Relaxed structures: Fm-3m AgBr(110) on Fd-3m Mg2GeO4(110)

2 cells of AgBr(110) on 1 of Mg2GeO4(110), with [001] along [1-10]; the film is strained by +1.3% and +1.3% in the plane and −1.7% along its normal. The learned potential PET-MAD placed the film on the substrate, for up to three pairs of terminations. DFT then relaxed up to 6 Å on each side of the interface, with the rest of the substrate held and the rest of the film rigid, and the same atoms of each slab alone.

The interface (22 Ag, 22 Br, 14 Ge, 28 Mg and 56 O atoms), relaxed in r2SCAN+rVV10:
142
Lattice="5.813 0 0 0 8.2208 0 0 0 56" pbc="T T F"
O 2.907 1.043 7.104
Mg 2.905 7.395 7.131
O 2.904 5.51 7.192
Ge 2.905 2.056 8.485
Mg 1.589 5.014 8.506
Mg 4.221 5.012 8.505
O 1.411 7.191 8.507
O 4.403 7.188 8.506
O 1.477 3.071 8.589
O 4.332 3.071 8.591
Ge 0 8.011 8.976
Mg 5.812 3.098 9.883
O 5.811 5.191 9.911
O 2.906 0.982 10.018
Mg 2.905 7.173 10.015
O -0.001 1.071 10.094
O 2.906 5.163 10.063
O 1.418 7.195 11.428
O 4.393 7.195 11.428
Mg 1.488 1.073 11.485
Mg 4.324 1.074 11.485
O 1.438 3.105 11.479
O 4.374 3.105 11.478
Ge 2.906 4.101 11.47
Ge 5.811 6.112 11.453
O 0 1.03 12.921
O 2.907 1.026 12.921
Mg 0 3.083 12.924
O 0 5.136 12.927
O 2.907 5.14 12.927
Mg 2.907 7.193 12.924
Ge 0 0 14.377
Ge 2.907 2.055 14.377
O 1.45 3.085 14.377
O 4.362 3.085 14.377
Mg 1.453 5.138 14.377
Mg 4.36 5.138 14.377
O 1.456 7.191 14.377
O 4.357 7.191 14.377
O 0 1.03 15.833
O 2.907 1.026 15.833
Mg 0 3.083 15.83
O 0 5.136 15.827
O 2.907 5.14 15.827
Mg 2.907 7.193 15.83
Mg 1.453 1.028 17.284
Mg 4.36 1.028 17.284
O 1.45 3.081 17.284
O 4.362 3.081 17.284
Ge 2.907 4.11 17.284
Ge 0 6.166 17.284
O 1.456 7.195 17.284
O 4.357 7.195 17.284
O 0 1.03 18.734
O 2.907 1.026 18.734
Mg 0 3.083 18.737
O 0 5.136 18.739
O 2.907 5.14 18.739
Mg 2.907 7.193 18.737
Ge 0 0 20.19
Ge 2.907 2.055 20.19
O 1.45 3.085 20.19
O 4.362 3.085 20.19
Mg 1.453 5.138 20.19
Mg 4.36 5.138 20.19
O 1.456 7.191 20.19
O 4.357 7.191 20.19
O 0 1.03 21.646
O 2.907 1.026 21.646
Mg 0 3.083 21.643
O 0 5.136 21.64
O 2.907 5.14 21.64
Mg 2.907 7.193 21.643
Mg 1.462 1.04 23.087
Mg 4.355 1.039 23.089
O 1.445 3.087 23.104
O 4.372 3.088 23.101
Ge 2.908 4.096 23.08
Ge 0.001 6.142 23.112
O 1.438 7.193 23.107
O 4.376 7.191 23.104
O 2.909 1.003 24.507
O 2.906 5.153 24.499
Mg 2.905 7.181 24.537
O 0.009 1.036 24.579
O 0.008 5.164 24.616
Mg 0.007 3.083 24.664
Ge 2.909 2.114 25.93
Ge 0.004 8.146 25.92
O 1.474 3.111 26.006
O 4.341 3.103 25.985
Mg 1.553 5.069 26.018
Mg 4.282 5.068 25.986
O 1.428 7.164 26.037
O 4.379 7.178 26.007
O 2.839 1.077 27.326
O 2.941 5.461 27.352
Mg 2.917 7.388 27.424
Br 5.621 0.716 28.269
Br 0.147 4.863 28.829
Ag 1.942 2.179 28.965
Ag 3.192 4.59 29.252
Br 2.852 7.46 30.4
Ag 5.747 6.992 30.54
Ag 5.799 2.939 30.803
Br 3.015 2.99 31.264
Ag 3.221 5.542 32.325
Br 0.056 0.78 32.597
Br 0.187 5.023 32.784
Ag 2.936 0.695 32.871
Ag 0.15 2.833 34.766
Br 3.057 2.833 34.766
Ag 0.15 6.943 34.766
Br 3.057 6.943 34.766
Br 0.15 0.778 36.76
Ag 3.057 0.778 36.76
Br 0.15 4.888 36.76
Ag 3.057 4.888 36.76
Ag 0.15 2.833 38.754
Br 3.057 2.833 38.754
Ag 0.15 6.943 38.754
Br 3.057 6.943 38.754
Br 0.15 0.778 40.748
Ag 3.057 0.778 40.748
Br 0.15 4.888 40.748
Ag 3.057 4.888 40.748
Ag 0.15 2.833 42.743
Br 3.057 2.833 42.743
Ag 0.15 6.943 42.743
Br 3.057 6.943 42.743
Ag 3.036 0.77 44.674
Ag 3.036 4.88 44.674
Br 0.144 0.779 44.784
Br 0.144 4.889 44.784
Br 3.061 2.822 46.666
Br 3.061 6.933 46.666
Ag 0.155 2.835 46.96
Ag 0.155 6.945 46.96
Ag 3.073 0.764 48.462
Ag 3.073 4.875 48.462
Br 0.16 0.781 48.855
Br 0.16 4.891 48.855

The strained slab of Fm-3m AgBr(110) alone (22 Ag and 22 Br atoms), relaxed in r2SCAN+rVV10:
44
Lattice="5.813 0 0 0 8.2208 0 0 0 33.6" pbc="T T F"
Br 5.469 0.808 6.689
Br 0.784 4.92 6.689
Ag 2.117 0.81 7.509
Ag 4.129 4.923 7.493
Ag 0.218 2.868 8.553
Ag 0.219 6.975 8.557
Br 3.126 2.873 8.956
Br 3.129 6.978 8.957
Br 0.269 0.831 10.795
Br 0.173 4.941 10.795
Ag 3.195 0.823 10.932
Ag 3.048 4.933 10.935
Ag 0.233 2.885 12.849
Br 3.14 2.885 12.849
Ag 0.233 6.995 12.849
Br 3.14 6.995 12.849
Br 0.233 0.83 14.843
Ag 3.14 0.83 14.843
Br 0.233 4.94 14.843
Ag 3.14 4.94 14.843
Ag 0.233 2.885 16.837
Br 3.14 2.885 16.837
Ag 0.233 6.995 16.837
Br 3.14 6.995 16.837
Br 0.233 0.83 18.832
Ag 3.14 0.83 18.832
Br 0.233 4.94 18.832
Ag 3.14 4.94 18.832
Ag 0.233 2.885 20.826
Br 3.14 2.885 20.826
Ag 0.233 6.995 20.826
Br 3.14 6.995 20.826
Ag 3.119 0.822 22.758
Ag 3.119 4.932 22.758
Br 0.227 0.831 22.867
Br 0.227 4.941 22.867
Br 3.143 2.875 24.75
Br 3.143 6.985 24.75
Ag 0.238 2.887 25.043
Ag 0.238 6.998 25.043
Ag 3.156 0.817 26.545
Ag 3.156 4.927 26.545
Br 0.243 0.833 26.938
Br 0.243 4.943 26.938

The interface (22 Ag, 22 Br, 14 Ge, 28 Mg and 56 O atoms), relaxed in r2SCAN+rVV10:
142
Lattice="5.813 0 0 0 8.2208 0 0 0 56" pbc="T T F"
O 5.524 0.49 6.71
Mg 3.732 8.115 6.782
O 2.497 1.212 7.043
Ge 0.138 8.104 8.244
O 1.515 7.002 8.309
O 4.389 6.987 8.293
Ge 2.799 2.208 8.384
O 4.234 3.234 8.379
O 1.434 3.309 8.435
Mg 4.329 5.1 8.721
Mg 1.44 5.15 8.778
O 0.042 0.932 9.718
Mg 5.754 2.958 9.667
O 2.915 1.078 9.837
Mg 2.935 7.283 9.757
O 5.776 5.124 9.98
O 2.908 5.2 10.01
Mg 1.46 1.031 11.277
Mg 4.362 1.029 11.282
O 1.438 3.066 11.31
O 4.372 3.061 11.303
O 1.457 7.21 11.303
O 4.354 7.224 11.306
Ge 2.903 4.057 11.37
Ge 5.807 6.214 11.374
O 0 1.03 12.768
O 2.907 1.026 12.768
Mg 0 3.083 12.771
O 0 5.136 12.774
O 2.907 5.14 12.774
Mg 2.907 7.193 12.771
Ge 0 0 14.224
Ge 2.907 2.055 14.224
O 1.45 3.085 14.224
O 4.362 3.085 14.224
Mg 1.453 5.138 14.224
Mg 4.36 5.138 14.224
O 1.456 7.191 14.224
O 4.357 7.191 14.224
O 0 1.03 15.68
O 2.907 1.026 15.68
Mg 0 3.083 15.677
O 0 5.136 15.675
O 2.907 5.14 15.675
Mg 2.907 7.193 15.677
Mg 1.453 1.028 17.131
Mg 4.36 1.028 17.131
O 1.45 3.081 17.131
O 4.362 3.081 17.131
Ge 2.907 4.11 17.131
Ge 0 6.166 17.131
O 1.456 7.195 17.131
O 4.357 7.195 17.131
O 0 1.03 18.581
O 2.907 1.026 18.581
Mg 0 3.083 18.584
O 0 5.136 18.587
O 2.907 5.14 18.587
Mg 2.907 7.193 18.584
Ge 0 0 20.037
Ge 2.907 2.055 20.037
O 1.45 3.085 20.037
O 4.362 3.085 20.037
Mg 1.453 5.138 20.037
Mg 4.36 5.138 20.037
O 1.456 7.191 20.037
O 4.357 7.191 20.037
O 0 1.03 21.493
O 2.907 1.026 21.493
Mg 0 3.083 21.49
O 0 5.136 21.488
O 2.907 5.14 21.488
Mg 2.907 7.193 21.49
O 1.446 3.077 22.944
Ge 2.908 4.083 22.911
Ge 0.005 6.178 22.928
Mg 1.447 1.025 22.958
Mg 4.359 1.026 22.953
O 4.37 3.078 22.958
O 1.455 7.199 22.953
O 4.362 7.194 22.952
O 2.913 5.163 24.328
O 2.9 1.052 24.371
O 0.016 5.131 24.374
O 5.789 0.989 24.465
Mg 0.018 3.028 24.506
Mg 2.909 7.243 24.466
Mg 1.501 5.095 25.693
Mg 4.338 5.151 25.677
Ge 2.938 2.17 25.787
O 1.5 3.162 25.826
O 4.371 3.234 25.851
O 1.438 7.067 25.872
O 4.358 7.074 25.889
Ge 5.759 8.12 25.885
O 3.248 1.22 27.176
O 0.349 0.556 27.447
Mg 2.181 7.931 27.581
Ag 4.918 2.528 28.147
Br 2.786 5.199 28.141
Ag 5.302 8.196 29.482
Br 2.607 0.202 30.06
Ag 2.784 3.032 30.17
Br 5.734 2.683 30.602
Br 5.551 6.188 31.209
Ag 2.609 5.915 31.316
Br 2.739 3.757 32.965
Ag 5.636 3.882 33.188
Ag 5.587 8.052 33.184
Br 2.688 7.939 33.412
Ag 2.714 1.765 35.171
Br 5.62 1.765 35.171
Ag 2.714 5.876 35.171
Br 5.62 5.876 35.171
Br 2.714 3.821 37.165
Ag 5.62 3.821 37.165
Br 2.714 7.931 37.165
Ag 5.62 7.931 37.165
Ag 2.714 1.765 39.16
Br 5.62 1.765 39.16
Ag 2.714 5.876 39.16
Br 5.62 5.876 39.16
Br 2.714 3.821 41.154
Ag 5.62 3.821 41.154
Br 2.714 7.931 41.154
Ag 5.62 7.931 41.154
Ag 2.714 1.765 43.148
Br 5.62 1.765 43.148
Ag 2.714 5.876 43.148
Br 5.62 5.876 43.148
Ag 5.599 3.812 45.079
Ag 5.599 7.923 45.079
Br 2.707 3.822 45.189
Br 2.707 7.932 45.189
Br 5.624 1.755 47.072
Br 5.624 5.865 47.072
Ag 2.719 1.768 47.365
Ag 2.719 5.878 47.365
Ag 5.636 3.807 48.867
Ag 5.636 7.918 48.867
Br 2.723 3.824 49.26
Br 2.723 7.934 49.26
